Relaxed structures from a DFT study of interstitial O in amorphous In-Zn oxide (In:Zn = 2:1)

They can include metastable forms and reference structures, such as a clean host or a free molecule. Learned potentials proposed many of the starting structures, and made any amorphous part.

A periodic cell (In48O97Zn24, charge -2), relaxed in HSE06:
169
Lattice="13.0018 0 0 0 13.0018 0 0 0 13.0018" pbc="T T T"
O 6.757 5.359 0.073
O 6.808 12.994 0.088
O 3.91 4.159 0.161
In 8.756 4.833 0.253
O 4.548 7.61 0.409
Zn 2.63 2.873 0.824
Zn 12.569 3.818 0.75
O 7.651 2.974 0.944
O 2.187 6.331 1.017
In 5.619 3.507 1.216
Zn 0.257 6.679 1.217
Zn 5.971 6.59 1.316
O 9.76 12.081 1.335
O 4.307 1.77 1.392
In 2.699 8.479 1.395
O 12.182 10.315 1.539
O 2.257 10.577 1.52
Zn 10.119 10.178 1.586
O 11.095 2.942 1.727
O 0.082 0.429 1.804
In 10.877 0.898 1.838
In 7.724 12.442 1.934
O 5.17 9.782 2.021
O 12.753 5.14 2.139
Zn 4.242 11.437 2.105
Zn 0.639 11.55 2.135
O 9.373 5.107 2.206
O 5.027 5.185 2.531
O 7.086 7.508 2.558
O 0.866 8.026 2.584
O 8.8 1.143 2.701
In 2.948 5.424 2.707
O 10.287 8.602 2.681
O 2.384 3.383 2.753
O 3.047 12.659 2.905
In 8.437 3.245 2.969
O 3.532 7.578 3.148
O 5.985 12.505 3.084
In 12.236 9.108 3.238
O 6.388 3.049 3.32
In 11.209 4.463 3.292
In 3.251 1.631 3.438
In 8.96 6.979 3.408
In 5.45 8.404 3.532
Zn 0.105 1.407 3.555
O 8.498 11.349 3.711
O 11.297 0.761 4.003
Zn 6.04 1.304 4.045
O 0.322 10.891 4.008
In 5.939 4.857 4.402
O 7.928 5.193 4.41
In 9.332 0.097 4.485
O 9.82 3.253 4.539
O 12.658 3.263 4.501
In 1.921 7.987 4.493
In 2.277 11.8 4.597
O 1.567 0.912 4.675
O 10.586 6.012 4.664
O 2.892 9.84 4.668
O 2.377 5.769 4.757
O 8.71 8.287 5.033
In 6.487 11.559 4.976
O 4.464 1.75 5.068
O 5.578 6.918 5.141
O 12.822 8.366 5.12
Zn 9.244 10.095 5.208
O 7.342 0.601 5.291
O 5.854 9.509 5.307
In 0.992 4.464 5.51
In 11.27 2.293 5.8
O 4.444 11.913 5.793
O 10.922 10.948 5.92
In 9.218 4.747 5.998
Zn 11.482 7.14 5.961
In 12.927 10.355 6.056
O 9.815 0.906 6.336
O 5.156 4.512 6.282
In 7.145 7.876 6.253
O 7.988 11.106 6.349
In 4.034 9.904 6.381
In 4.029 6.259 6.459
O 2.829 7.973 6.503
O 1.393 11.79 6.558
Zn 4.448 0.677 6.666
In 1.337 0.895 6.748
O 1.672 3.003 6.715
O 0.065 5.934 6.728
O 10.881 3.95 7.058
In 7.88 1.115 7.235
O 7.997 6.072 7.152
O 12.318 1.032 7.311
In 10.816 12.386 7.417
O 8.026 3.228 7.507
O 10.597 7.59 7.605
O 0.262 9.178 7.724
In 1.24 7.355 7.817
O 5.965 0.514 7.963
In 6.408 4.752 7.961
O 2.696 5.509 8.008
O 2.969 1.078 8.082
O 7.709 8.757 8.077
O 5.288 6.889 8.24
Zn 7.996 10.827 8.198
O 4.641 10.177 8.338
In 2.727 3.387 8.432
In 12.065 5.04 8.41
O 8.965 12.593 8.414
O 4.891 3.52 8.918
In 8.911 6.981 8.891
O 11.543 11.15 8.906
In 11.597 8.858 8.951
Zn 12.471 1.911 9.137
Zn 5.406 11.873 9.062
O 0.38 3.631 9.24
O 2.434 8.061 9.446
In 9.02 3.585 9.52
O 10.295 5.297 9.547
O 12.771 6.774 9.516
In 6.14 8.814 9.463
In 3.712 6.428 9.618
In 5.726 1.795 9.656
O 7.55 5.065 9.684
O 10.634 2.112 9.786
Zn 3.299 9.774 9.777
O 6.933 10.906 9.846
Zn 9.415 0.605 9.931
O 7.771 1.852 9.985
In 0.208 11.434 10.066
O 0.479 0.574 10.194
In 2.62 0.598 10.174
O 10.182 8.058 10.291
O 2.306 11.347 10.254
O 4.691 0.126 10.427
O 2.742 2.783 10.455
O 7.473 7.642 10.615
O 12.862 9.391 10.58
O 4.718 9.05 10.927
O 4.821 5.588 11.046
Zn 1.046 4.008 11.118
O 2.111 5.751 11.117
In 1.093 7.592 11.057
Zn 6.7 5.94 11.207
Zn 4.298 3.696 11.275
In 11.175 6.253 11.281
Zn 7.46 11.565 11.642
O 8.902 12.887 11.585
Zn 10.999 2.679 11.713
O 5.662 2.276 11.82
O 9.171 3.387 11.785
O 12.042 4.378 11.876
In 8.907 8.544 11.913
In 7.773 1.762 12.202
O 0.2 11.61 12.232
O 2.534 0.317 12.346
O 9.54 6.619 12.538
O 1.817 8.999 12.469
O 10.344 10.044 12.512
In 2.382 11.11 12.474
Zn 10.402 12.078 12.464
O 11.326 0.927 12.617
Zn 3.531 6.03 12.603
O 12.508 7.386 12.555
In 12.446 9.565 12.637
In 4.718 0.478 12.72
In 0.435 0.726 12.663
O 7.463 9.89 12.665
O 0.977 2.778 12.847
In 5.436 9.458 12.899
O 4.445 11.38 12.951
